Relaxed structures from a DFT study of O on C's site at the stacking fault (4,1) on (0001) in SiC (P63mc); 4H polytype

They can include metastable forms, forms that only their symmetry keeps from distorting, and reference structures, such as a clean host or a free molecule. Many lattices were held, and may come from another functional. Learned potentials proposed many of the starting structures, and made any amorphous part.

A periodic cell with the fault and a point defect at one site (107 C, 1 O and 108 Si atoms), relaxed in r2SCAN:
216
Lattice="9.2277 -5.3276 0 0 10.6552 0 0 0 22.6585" pbc="T T T"
Si 7.64 -2.659 0.007
Si 6.138 0.011 -0.002
Si 9.221 -0.03 0.003
Si 3.078 5.31 -0.002
Si 9.197 5.31 0.013
Si 1.518 7.946 0.007
Si 4.585 8 0.003
Si 2.964 -0.114 0.104
Si 1.383 2.624 0.104
C 4.561 2.633 1.771
C 7.658 -2.674 1.902
C 3.05 -0.05 1.948
C 6.129 -0.013 1.889
C 9.206 -0.014 1.897
C 1.482 2.666 1.948
C 7.67 2.654 1.888
C 3.053 5.314 1.889
C 6.133 5.316 1.888
C 9.209 5.317 1.908
C 1.513 7.969 1.902
C 4.591 7.979 1.897
Si 9.185 -3.565 2.548
Si 4.602 -0.909 2.539
Si 7.665 -0.898 2.521
Si 3.051 1.762 2.497
Si 6.109 1.771 2.474
Si 9.201 1.761 2.522
Si 1.513 4.44 2.539
Si 4.588 4.405 2.474
Si 7.666 4.426 2.519
Si 3.055 7.087 2.521
Si 6.126 7.088 2.522
Si 1.505 9.738 2.548
C 9.202 -3.563 4.424
C 4.602 -0.902 4.418
C 7.67 -0.897 4.407
C 3.06 1.767 4.392
C 6.124 1.77 4.378
C 9.206 1.766 4.408
C 1.52 4.437 4.418
C 4.595 4.418 4.378
C 7.67 4.428 4.406
C 3.058 7.092 4.407
C 6.132 7.09 4.408
C 1.515 9.751 4.424
Si 6.137 -1.789 5.044
Si 9.209 -1.782 5.044
Si 1.522 0.879 5.038
Si 4.597 0.881 5.031
Si 7.665 0.882 5.028
Si 3.061 3.541 5.031
Si 6.13 3.539 5.026
Si 9.205 3.54 5.046
Si 1.519 6.21 5.044
Si 4.596 6.197 5.028
Si 7.668 6.202 5.046
Si 3.061 8.867 5.043
C 6.143 -1.784 6.934
C 9.217 -1.78 6.934
C 1.529 0.883 6.93
C 4.603 0.883 6.926
C 7.675 0.884 6.924
C 3.066 3.546 6.926
C 6.14 3.545 6.923
C 9.215 3.545 6.935
C 1.526 6.212 6.934
C 4.602 6.205 6.924
C 7.677 6.208 6.935
C 3.066 8.872 6.934
Si 9.218 -3.557 7.556
Si 4.605 -0.893 7.554
Si 7.679 -0.892 7.555
Si 3.068 1.771 7.554
Si 6.141 1.772 7.552
Si 9.215 1.77 7.556
Si 1.529 4.435 7.554
Si 4.604 4.433 7.552
Si 7.677 4.433 7.556
Si 3.067 7.097 7.555
Si 6.14 7.096 7.556
Si 1.528 9.762 7.555
C 9.225 -3.553 9.442
C 4.611 -0.888 9.442
C 7.687 -0.888 9.442
C 3.074 1.775 9.441
C 6.15 1.775 9.44
C 9.224 1.774 9.442
C 1.537 4.438 9.442
C 4.612 4.438 9.44
C 7.686 4.438 9.443
C 3.074 7.102 9.442
C 6.148 7.102 9.442
C 1.535 9.766 9.442
Si 4.612 -2.663 10.069
Si 7.688 -2.664 10.068
Si 3.075 0 10.069
Si 6.151 0.001 10.068
Si 1.537 2.663 10.069
Si 4.613 2.664 10.068
Si 7.689 2.663 10.069
Si -0.001 5.326 10.069
Si 3.076 5.327 10.068
Si 6.15 5.327 10.069
Si 9.226 5.327 10.069
Si 1.536 7.991 10.068
C 4.619 -2.658 11.956
C 7.696 -2.661 11.955
C 0.006 0.004 11.957
C 3.082 0.004 11.956
C 6.158 0.004 11.955
C 1.544 2.667 11.956
C 4.621 2.668 11.955
C 7.697 2.668 11.957
C 0.007 5.329 11.956
C 3.083 5.331 11.955
C 6.159 5.333 11.957
C 1.543 7.995 11.955
Si 7.699 -4.434 12.584
Si 3.081 -1.77 12.583
Si 6.159 -1.771 12.58
Si 1.545 0.892 12.584
Si 4.621 0.893 12.581
Si 7.699 0.892 12.581
Si 0.007 3.554 12.583
Si 3.084 3.556 12.581
Si 6.16 3.557 12.581
Si 1.546 6.22 12.58
Si 4.621 6.222 12.581
Si 0.009 8.885 12.584
C 7.708 -4.43 14.474
C 3.086 -1.766 14.471
C 6.167 -1.768 14.466
C 1.554 0.897 14.472
C 4.629 0.896 14.468
C 7.707 0.896 14.468
C 0.013 3.556 14.471
C 3.09 3.561 14.468
C 6.168 3.561 14.465
C 1.553 6.224 14.466
C 4.629 6.227 14.468
C 0.017 8.89 14.474
Si 6.17 -3.541 15.1
Si 1.554 -0.872 15.112
Si 4.628 -0.882 15.096
Si 7.705 -0.881 15.099
Si 0.022 1.782 15.112
Si 3.092 1.785 15.101
Si 6.17 1.786 15.094
Si 1.55 4.45 15.096
Si 7.707 4.449 15.102
Si 4.632 4.451 15.094
Si 0.018 7.114 15.1
Si 3.09 7.113 15.099
C 6.18 -3.536 16.992
C 1.562 -0.862 17.013
C 4.633 -0.881 16.984
C 7.711 -0.878 16.991
C 0.035 1.783 17.013
C 3.107 1.794 16.992
C 6.182 1.789 16.982
C 1.553 4.452 16.984
C 4.641 4.458 16.982
C 7.713 4.453 16.994
C 0.028 7.12 16.992
C 3.095 7.117 16.991
Si 7.716 -4.427 17.629
Si 3.095 -1.763 17.626
Si 6.17 -1.76 17.622
Si 4.647 0.896 17.603
Si 7.72 0.899 17.613
Si 0.021 3.562 17.626
Si 3.1 3.576 17.603
Si 6.174 3.565 17.616
Si 1.561 6.224 17.622
Si 4.639 6.236 17.613
Si 0.024 8.896 17.629
Si 1.588 0.917 17.672
C 7.722 -4.426 19.523
C 3.094 -1.763 19.521
C 6.168 -1.755 19.521
C 4.687 0.884 19.475
C 7.737 0.896 19.499
C 0.02 3.56 19.521
C 3.11 3.617 19.475
C 6.172 3.563 19.51
C 1.564 6.219 19.521
C 4.645 6.253 19.499
C 0.028 8.9 19.523
C 1.64 0.947 19.607
Si 6.174 -3.529 20.138
Si 4.622 -0.865 20.135
Si 7.709 -0.876 20.138
Si 6.207 1.774 20.116
Si 1.562 4.435 20.135
Si 4.64 4.488 20.116
Si 7.708 4.45 20.14
Si 0.031 7.111 20.138
Si 3.096 7.114 20.138
Si 1.568 -0.865 20.162
Si 0.035 1.791 20.162
Si 3.29 1.899 20.185
C 9.149 -3.561 22.046
C 6.125 -3.526 22.026
C 7.674 -0.892 22.028
C 4.556 -0.831 22.035
C 6.217 1.761 21.996
C 1.559 4.361 22.035
C 7.678 4.433 22.027
C 4.634 4.503 21.996
C 0.009 7.067 22.026
C 3.065 7.092 22.028
C 1.491 9.704 22.046
O 2.549 1.472 22.42
Si 4.65 2.684 22.42
Si 7.703 2.652 22.656
Si 6.148 5.344 22.656

A periodic cell with the fault and a point defect at one site (107 C, 1 O and 108 Si atoms), relaxed in r2SCAN:
216
Lattice="9.2277 -5.3276 0 0 10.6552 0 0 0 22.6585" pbc="T T T"
C 4.615 -2.664 1.894
C 7.707 -2.697 1.896
C 3.04 0.003 1.896
C 6.153 0 1.892
C 1.523 2.63 1.896
C 4.614 2.664 1.894
C 7.711 2.695 1.895
C 0.001 5.328 1.894
C 3.076 5.328 1.892
C 6.19 5.33 1.895
C 1.518 8.022 1.896
Si 6.15 -3.551 2.524
Si 4.607 -0.889 2.52
Si 7.695 -0.894 2.52
O 0.004 0.001 2.481
Si 3.079 1.777 2.525
Si 6.156 1.783 2.52
Si 1.534 4.433 2.52
Si 4.622 4.439 2.52
Si 0.001 7.101 2.525
Si 3.073 7.111 2.52
Si 1.566 -0.903 2.59
Si 0.001 1.807 2.59
Si 7.665 4.425 2.587
C 6.153 -3.552 4.413
C 4.614 -0.889 4.409
C 7.691 -0.888 4.409
C 3.076 1.776 4.413
C 6.152 1.776 4.409
C 1.538 4.44 4.409
C 4.615 4.439 4.409
C 7.675 4.431 4.45
C 0.001 7.104 4.413
C 3.077 7.104 4.409
C 1.555 -0.898 4.451
C 0.001 1.795 4.451
Si 6.153 -1.775 5.043
Si 4.615 0.886 5.043
Si 7.689 0.888 5.043
Si 3.076 3.553 5.043
Si 1.54 6.216 5.043
Si 4.614 6.214 5.043
Si 7.685 -4.437 5.066
Si 3.09 -1.784 5.063
Si 1.544 0.891 5.066
Si 6.14 3.544 5.062
Si 0.001 3.567 5.063
Si 0.001 8.873 5.066
C 7.689 -4.439 6.948
C 3.082 -1.779 6.947
C 6.154 -1.776 6.935
C 1.54 0.889 6.948
C 4.614 0.886 6.935
C 7.689 0.888 6.935
C 6.147 3.548 6.947
C 0.001 3.558 6.947
C 3.075 3.552 6.935
C 1.54 6.216 6.935
C 4.615 6.214 6.935
C 0.001 8.878 6.948
Si 6.15 -3.551 7.565
Si 1.541 -0.89 7.569
Si 4.618 -0.888 7.566
Si 7.689 -0.885 7.566
Si 0.001 1.779 7.569
Si 3.079 1.777 7.565
Si 6.151 1.773 7.566
Si 1.54 4.442 7.566
Si 4.611 4.439 7.566
Si 7.687 4.438 7.569
Si 0 7.1 7.565
Si 3.078 7.1 7.566
C 6.151 -3.551 9.447
C 1.539 -0.888 9.449
C 4.615 -0.887 9.448
C 7.689 -0.888 9.448
C 0 1.776 9.449
C 3.078 1.777 9.447
C 6.152 1.774 9.448
C 1.54 4.44 9.448
C 4.613 4.44 9.448
C 7.69 4.439 9.449
C 0 7.102 9.447
C 3.076 7.102 9.448
Si 4.613 -2.663 10.074
Si 7.69 -2.663 10.074
Si 0 0 10.075
Si 3.077 0 10.074
Si 6.152 0 10.076
Si 1.539 2.664 10.074
Si 4.615 2.664 10.074
Si 7.69 2.663 10.074
Si 0 5.326 10.074
Si 3.076 5.327 10.076
Si 6.151 5.328 10.074
Si 1.539 7.99 10.074
C 4.614 -2.664 11.957
C 7.69 -2.664 11.957
C 0 0 11.958
C 3.076 0 11.957
C 6.152 0 11.958
C 1.538 2.664 11.957
C 4.615 2.664 11.957
C 7.69 2.664 11.957
C 0 5.327 11.957
C 3.076 5.328 11.958
C 6.152 5.328 11.957
C 1.538 7.991 11.957
Si 7.689 -4.44 12.583
Si 3.076 -1.776 12.583
Si 6.152 -1.776 12.583
Si 1.539 0.888 12.583
Si 4.614 0.888 12.583
Si 7.69 0.888 12.583
Si 0 3.552 12.583
Si 3.076 3.551 12.583
Si 6.152 3.552 12.583
Si 1.538 6.215 12.583
Si 4.614 6.216 12.583
Si 0 8.879 12.583
C 7.689 -4.439 14.466
C 3.077 -1.776 14.466
C 6.152 -1.776 14.465
C 1.539 0.888 14.466
C 4.614 0.888 14.464
C 7.69 0.888 14.464
C 0 3.553 14.466
C 3.076 3.552 14.464
C 6.151 3.551 14.466
C 1.538 6.216 14.465
C 4.614 6.216 14.464
C 0 8.879 14.466
Si 6.151 -3.551 15.096
Si 1.539 -0.888 15.096
Si 4.616 -0.887 15.096
Si 7.688 -0.887 15.096
Si 0 1.776 15.096
Si 3.077 1.777 15.096
Si 6.152 1.774 15.096
Si 1.54 4.441 15.096
Si 4.612 4.441 15.096
Si 7.689 4.439 15.096
Si 0 7.102 15.096
Si 3.076 7.102 15.096
C 6.15 -3.55 16.985
C 1.54 -0.889 16.984
C 4.617 -0.886 16.984
C 7.687 -0.886 16.984
C 0 1.779 16.984
C 3.078 1.777 16.985
C 6.152 1.772 16.983
C 1.541 4.442 16.983
C 4.611 4.441 16.983
C 7.688 4.438 16.984
C 0 7.101 16.985
C 3.076 7.1 16.984
Si 7.688 -4.438 17.61
Si 3.083 -1.78 17.609
Si 6.152 -1.775 17.618
Si 1.54 0.889 17.61
Si 4.614 0.888 17.618
Si 7.689 0.888 17.618
Si 6.145 3.548 17.608
Si 0 3.56 17.609
Si 3.076 3.552 17.618
Si 1.538 6.216 17.618
Si 4.614 6.215 17.618
Si 0 8.877 17.61
C 7.686 -4.437 19.495
C 3.088 -1.783 19.488
C 6.154 -1.775 19.513
C 1.542 0.89 19.495
C 4.613 0.886 19.513
C 7.689 0.89 19.513
C 6.14 3.545 19.487
C 0 3.566 19.488
C 3.074 3.552 19.513
C 1.539 6.217 19.513
C 4.615 6.214 19.513
C 0 8.875 19.495
Si 6.156 -3.554 20.132
Si 1.542 -0.89 20.107
Si 4.612 -0.891 20.131
Si 7.693 -0.888 20.131
Si 0 1.78 20.107
Si 3.073 1.774 20.132
Si 6.15 1.779 20.131
Si 1.535 4.44 20.131
Si 4.616 4.437 20.131
Si 7.686 4.437 20.105
Si 0 7.108 20.132
Si 3.077 7.107 20.131
C 6.158 -3.555 22.028
C 1.571 -0.907 21.961
C 4.614 -0.889 22.028
C 7.691 -0.887 22.028
C 0 1.815 21.96
C 3.07 1.772 22.028
C 6.151 1.776 22.027
C 1.537 4.441 22.028
C 4.613 4.439 22.027
C 7.655 4.419 21.959
C 0 7.111 22.028
C 3.077 7.104 22.028
Si 9.226 5.327 22.465
Si 7.708 -2.671 22.641
Si 3.061 -0.012 22.641
Si 6.152 0 22.647
Si 1.52 2.657 22.641
Si 7.687 2.683 22.641
Si 3.076 5.328 22.647
Si 6.167 5.316 22.641
Si 1.541 8.01 22.641
Si 4.616 -2.665 22.651
Si 4.612 2.663 22.65
Si 0 5.33 22.651

A periodic cell with the fault and a point defect at one site (107 C, 1 O and 108 Si atoms), relaxed in r2SCAN:
216
Lattice="9.2277 -5.3276 0 0 10.6552 0 0 0 22.6585" pbc="T T T"
Si 4.628 -2.661 0.002
Si 6.179 0.008 0.007
Si 1.545 2.661 0.023
Si 4.625 2.668 0.01
Si 7.711 2.689 0.036
Si 0.011 5.329 0.007
Si 3.085 5.322 0.007
Si 6.157 5.337 0.024
O 0.6 0.122 1.527
C 4.603 -2.651 1.895
C 7.666 -2.675 1.878
C 3.163 0.003 1.885
C 6.184 0.02 1.898
C 9.218 0.018 1.897
C 1.482 2.625 1.918
C 4.602 2.671 1.901
C 7.699 2.751 1.926
C 3.033 5.32 1.898
C 6.046 5.347 1.9
C 1.535 8.007 1.87
Si 9.109 -3.686 2.543
Si 1.671 -0.904 2.464
Si 4.662 -0.878 2.522
Si 7.7 -0.891 2.518
Si 3.064 1.78 2.52
Si 6.161 1.815 2.53
Si 9.212 1.808 2.522
Si 1.502 4.418 2.524
Si 4.568 4.44 2.529
Si 3.068 7.098 2.514
Si 6.124 7.105 2.518
Si 7.591 4.588 2.646
C 1.498 9.787 4.341
C 9.208 -3.573 4.425
C 4.606 -0.89 4.406
C 7.678 -0.895 4.406
C 3.062 1.773 4.409
C 6.135 1.774 4.416
C 9.214 1.782 4.406
C 1.515 4.435 4.41
C 4.584 4.436 4.419
C 3.057 7.103 4.4
C 6.138 7.1 4.41
C 7.622 4.42 4.507
Si 6.14 -1.782 5.042
Si 9.212 -1.787 5.035
Si 1.521 0.892 5.036
Si 4.6 0.885 5.039
Si 7.675 0.886 5.038
Si 3.052 3.549 5.044
Si 9.192 3.557 5.033
Si 1.519 6.213 5.035
Si 4.596 6.213 5.041
Si 3.056 8.882 5.015
Si 6.109 3.537 5.077
Si 7.667 6.204 5.068
C 6.136 -1.778 6.935
C 9.21 -1.78 6.933
C 1.521 0.882 6.929
C 4.597 0.884 6.933
C 7.674 0.887 6.933
C 3.054 3.548 6.937
C 9.215 3.553 6.929
C 1.522 6.213 6.929
C 4.596 6.214 6.935
C 3.052 8.881 6.914
C 6.117 3.541 6.963
C 7.668 6.218 6.954
Si 9.211 -3.554 7.56
Si 4.596 -0.89 7.551
Si 7.675 -0.89 7.557
Si 3.06 1.772 7.556
Si 6.132 1.769 7.567
Si 9.213 1.776 7.554
Si 1.519 4.437 7.556
Si 4.59 4.437 7.568
Si 7.668 4.436 7.559
Si 3.058 7.103 7.55
Si 6.133 7.103 7.565
Si 1.52 9.766 7.556
C 9.219 -3.554 9.447
C 4.6 -0.892 9.441
C 7.678 -0.89 9.445
C 3.065 1.774 9.445
C 9.216 1.775 9.443
C 1.526 4.439 9.445
C 7.678 4.436 9.448
C 3.063 7.104 9.441
C 1.527 9.766 9.444
C 6.14 1.769 9.452
C 4.598 4.44 9.453
C 6.139 7.102 9.451
Si 7.68 -2.666 10.071
Si 3.066 -0.002 10.07
Si 6.141 -0.005 10.072
Si 9.216 -0.001 10.07
Si 1.528 2.663 10.071
Si 4.603 2.662 10.072
Si 7.679 2.661 10.072
Si 3.063 5.328 10.072
Si 6.141 5.326 10.073
Si 9.217 5.325 10.071
Si 1.527 7.99 10.069
Si 4.602 7.99 10.071
C 7.686 -2.666 11.959
C 3.072 -0.001 11.959
C 6.146 -0.004 11.96
C 9.222 -0.001 11.959
C 1.534 2.663 11.96
C 4.609 2.662 11.96
C 7.685 2.662 11.96
C 3.07 5.328 11.96
C 6.147 5.326 11.961
C 9.224 5.326 11.96
C 1.533 7.99 11.958
C 4.608 7.99 11.96
Si 6.148 -1.778 12.584
Si 9.224 -1.777 12.583
Si 1.535 0.887 12.583
Si 4.611 0.887 12.584
Si 7.685 0.886 12.584
Si 6.148 3.55 12.584
Si 3.073 3.551 12.584
Si 9.224 3.55 12.584
Si 1.533 6.215 12.583
Si 4.61 6.214 12.584
Si 7.687 6.214 12.584
Si 3.072 8.878 12.583
C 7.692 -4.441 14.471
C 3.079 -1.777 14.471
C 6.155 -1.778 14.471
C 1.541 0.887 14.472
C 4.617 0.888 14.471
C 7.691 0.887 14.472
C 0.003 3.551 14.471
C 3.079 3.551 14.472
C 6.155 3.55 14.472
C 1.539 6.215 14.471
C 4.616 6.213 14.471
C 0.002 8.878 14.472
Si 6.155 -3.553 15.1
Si 1.541 -0.889 15.1
Si 4.619 -0.888 15.099
Si 7.693 -0.889 15.101
Si 0.003 1.775 15.1
Si 3.08 1.776 15.101
Si 6.155 1.776 15.103
Si 1.542 4.439 15.101
Si 4.618 4.438 15.103
Si 7.693 4.438 15.101
Si 0.003 7.102 15.102
Si 3.079 7.101 15.099
C 6.161 -3.553 16.993
C 1.549 -0.89 16.993
C 4.627 -0.886 16.99
C 7.699 -0.888 16.993
C 0.009 1.776 16.993
C 3.087 1.776 16.993
C 6.162 1.778 16.998
C 1.548 4.44 16.994
C 4.625 4.437 16.997
C 7.699 4.439 16.994
C 0.008 7.102 16.995
C 3.085 7.099 16.99
Si 7.699 -4.441 17.621
Si 3.093 -1.78 17.611
Si 6.164 -1.777 17.62
Si 1.55 0.889 17.617
Si 4.625 0.889 17.626
Si 7.699 0.888 17.626
Si 0.011 3.553 17.62
Si 3.086 3.552 17.625
Si 6.165 3.553 17.631
Si 1.547 6.215 17.624
Si 4.624 6.213 17.622
Si 0.009 8.878 17.621
C 7.704 -4.438 19.515
C 3.108 -1.784 19.497
C 6.171 -1.778 19.512
C 1.555 0.887 19.508
C 4.631 0.891 19.521
C 7.702 0.888 19.519
C 0.016 3.555 19.512
C 3.09 3.552 19.519
C 6.174 3.557 19.532
C 1.55 6.216 19.52
C 4.629 6.212 19.514
C 0.016 8.879 19.516
Si 6.163 -3.553 20.139
Si 1.575 -0.901 20.1
Si 4.638 -0.888 20.135
Si 7.705 -0.888 20.141
Si 0.015 1.782 20.124
Si 3.089 1.778 20.144
Si 1.552 4.438 20.146
Si 4.628 4.44 20.147
Si 0.01 7.103 20.144
Si 3.094 7.099 20.136
Si 6.17 1.78 20.154
Si 7.714 4.449 20.153
C 6.161 -3.553 22.024
C 1.602 -0.912 21.968
C 4.648 -0.887 22.02
C 7.709 -0.891 22.026
C 0.015 1.781 22.013
C 3.087 1.778 22.032
C 6.175 1.79 22.043
C 1.549 4.436 22.034
C 4.631 4.44 22.031
C 0.008 7.107 22.033
C 3.096 7.097 22.024
C 7.739 4.469 22.073
Si 0.11 0.008 22.536
Si 3.122 0 22.645
Si 1.557 7.981 22.634
Si 7.693 -2.668 22.654

A periodic cell with the fault and a point defect at one site (107 C, 1 O and 108 Si atoms), relaxed in r2SCAN:
216
Lattice="9.2277 -5.3276 0 0 10.6552 0 0 0 22.6585" pbc="T T T"
C 4.612 -2.662 1.895
C 7.698 -2.697 1.9
C 3.043 0.009 1.9
C 6.152 0 1.891
C 1.53 2.631 1.9
C 4.616 2.665 1.895
C 7.715 2.688 1.9
C 0.001 5.325 1.895
C 3.076 5.328 1.891
C 6.185 5.337 1.9
C 1.514 8.015 1.9
O 0 0 2.196
Si 6.144 -3.547 2.529
Si 4.609 -0.888 2.519
Si 7.693 -0.892 2.519
Si 3.084 1.78 2.529
Si 6.154 1.781 2.519
Si 1.535 4.436 2.519
Si 4.619 4.439 2.519
Si 0 7.095 2.529
Si 3.074 7.108 2.519
Si 1.572 -0.908 2.563
Si 0 1.815 2.563
Si 7.656 4.42 2.563
C 6.149 -3.55 4.414
C 1.536 -0.887 4.419
C 4.612 -0.886 4.407
C 7.689 -0.89 4.407
C 0 1.773 4.419
C 3.079 1.777 4.413
C 6.154 1.776 4.407
C 1.539 4.437 4.407
C 4.616 4.441 4.407
C 7.692 4.441 4.419
C 0 7.1 4.413
C 3.074 7.104 4.407
Si 3.084 -1.78 5.049
Si 6.15 -1.774 5.044
Si 4.617 0.888 5.044
Si 7.689 0.886 5.044
Si 6.145 3.547 5.049
Si 0 3.56 5.049
Si 3.078 3.554 5.044
Si 1.539 6.213 5.044
Si 4.612 6.216 5.044
Si 7.682 -4.435 5.055
Si 1.547 0.893 5.055
Si 0 8.869 5.055
C 7.689 -4.439 6.937
C 3.076 -1.776 6.934
C 6.152 -1.775 6.932
C 1.539 0.888 6.937
C 4.615 0.888 6.932
C 7.69 0.887 6.932
C 0 3.551 6.934
C 3.077 3.552 6.932
C 6.153 3.552 6.934
C 1.539 6.214 6.932
C 4.613 6.216 6.932
C 0 8.879 6.936
Si 6.149 -3.55 7.562
Si 1.539 -0.889 7.565
Si 4.615 -0.887 7.562
Si 7.689 -0.888 7.562
Si 0 1.776 7.564
Si 3.079 1.777 7.562
Si 6.153 1.774 7.562
Si 1.54 4.44 7.562
Si 4.613 4.441 7.562
Si 7.69 4.439 7.564
Si 0.001 7.1 7.562
Si 3.076 7.102 7.562
C 6.152 -3.552 9.443
C 1.538 -0.888 9.444
C 4.614 -0.888 9.442
C 7.69 -0.889 9.442
C 0 1.776 9.443
C 3.077 1.776 9.443
C 6.153 1.776 9.442
C 1.539 4.439 9.442
C 4.615 4.44 9.442
C 7.69 4.439 9.443
C 0 7.103 9.443
C 3.076 7.103 9.442
Si 4.613 -2.663 10.073
Si 7.69 -2.664 10.073
Si 0 0 10.074
Si 3.076 0 10.073
Si 6.152 0 10.071
Si 1.539 2.664 10.073
Si 4.615 2.664 10.073
Si 7.69 2.663 10.073
Si 0 5.326 10.073
Si 3.076 5.327 10.071
Si 6.152 5.328 10.073
Si 1.538 7.991 10.073
C 4.614 -2.664 11.953
C 7.69 -2.664 11.954
C 0 0 11.955
C 3.076 0 11.954
C 6.152 0 11.952
C 1.538 2.664 11.954
C 4.615 2.664 11.954
C 7.69 2.663 11.954
C 0 5.327 11.953
C 3.076 5.327 11.952
C 6.152 5.327 11.954
C 1.538 7.991 11.954
Si 7.69 -4.44 12.583
Si 3.077 -1.776 12.583
Si 6.152 -1.776 12.582
Si 1.539 0.888 12.584
Si 4.615 0.888 12.582
Si 7.69 0.887 12.582
Si 0 3.552 12.583
Si 3.076 3.552 12.582
Si 6.152 3.551 12.583
Si 1.539 6.215 12.582
Si 4.614 6.215 12.582
Si 0 8.879 12.584
C 7.689 -4.439 14.464
C 3.077 -1.777 14.465
C 6.152 -1.774 14.462
C 1.539 0.888 14.464
C 4.616 0.887 14.462
C 7.689 0.887 14.462
C 0 3.552 14.464
C 3.076 3.553 14.462
C 6.151 3.551 14.465
C 1.539 6.214 14.462
C 4.613 6.215 14.462
C 0 8.878 14.464
Si 6.148 -3.55 15.093
Si 1.539 -0.889 15.098
Si 4.615 -0.887 15.099
Si 7.689 -0.888 15.099
Si 0 1.776 15.098
Si 3.08 1.778 15.093
Si 6.153 1.775 15.099
Si 1.539 4.439 15.099
Si 4.614 4.44 15.099
Si 7.689 4.439 15.098
Si 0 7.099 15.093
Si 3.076 7.102 15.099
C 6.145 -3.548 16.977
C 1.539 -0.889 16.984
C 4.614 -0.886 16.987
C 7.688 -0.889 16.987
C 0 1.777 16.983
C 3.083 1.78 16.977
C 6.154 1.775 16.987
C 1.54 4.438 16.987
C 4.614 4.442 16.987
C 7.689 4.439 16.984
C 0 7.095 16.977
C 3.074 7.102 16.987
Si 7.682 -4.435 17.608
Si 3.077 -1.776 17.623
Si 6.15 -1.776 17.619
Si 1.546 0.892 17.608
Si 4.616 0.89 17.619
Si 7.691 0.886 17.619
Si 0 3.552 17.623
Si 3.078 3.552 17.619
Si 6.152 3.551 17.623
Si 1.537 6.213 17.619
Si 4.613 6.217 17.619
Si 0 8.87 17.608
C 7.661 -4.423 19.481
C 3.07 -1.772 19.505
C 6.148 -1.773 19.515
C 1.567 0.905 19.481
C 4.619 0.89 19.515
C 7.69 0.883 19.515
C 0 3.545 19.505
C 3.08 3.555 19.515
C 6.158 3.556 19.505
C 1.539 6.21 19.515
C 4.609 6.218 19.515
C 0 8.846 19.481
Si 6.148 -3.549 20.125
Si 1.49 -0.86 20.132
Si 4.604 -0.887 20.129
Si 7.695 -0.897 20.129
Si 0 1.721 20.132
Si 3.08 1.778 20.125
Si 6.158 1.785 20.129
Si 1.533 4.431 20.129
Si 4.624 4.44 20.129
Si 7.738 4.468 20.132
Si 0 7.099 20.125
Si 3.071 7.113 20.129
C 6.156 -3.554 22.03
C 1.6 -0.923 22.031
C 4.618 -0.887 22.03
C 7.688 -0.885 22.03
Si 0 0 21.996
C 0 1.847 22.031
C 3.072 1.774 22.03
C 6.151 1.773 22.03
C 1.54 4.443 22.03
C 4.611 4.44 22.03
C 7.628 4.404 22.031
C 0 7.108 22.03
C 3.078 7.101 22.03
Si 4.613 -2.663 22.647
Si 7.695 -2.659 22.649
Si 3.077 -0.006 22.649
Si 6.152 0 22.64
Si 1.533 2.668 22.649
Si 4.615 2.665 22.647
Si 7.684 2.666 22.649
Si 0 5.326 22.647
Si 3.076 5.328 22.64
Si 6.151 5.322 22.649
Si 1.544 7.994 22.649
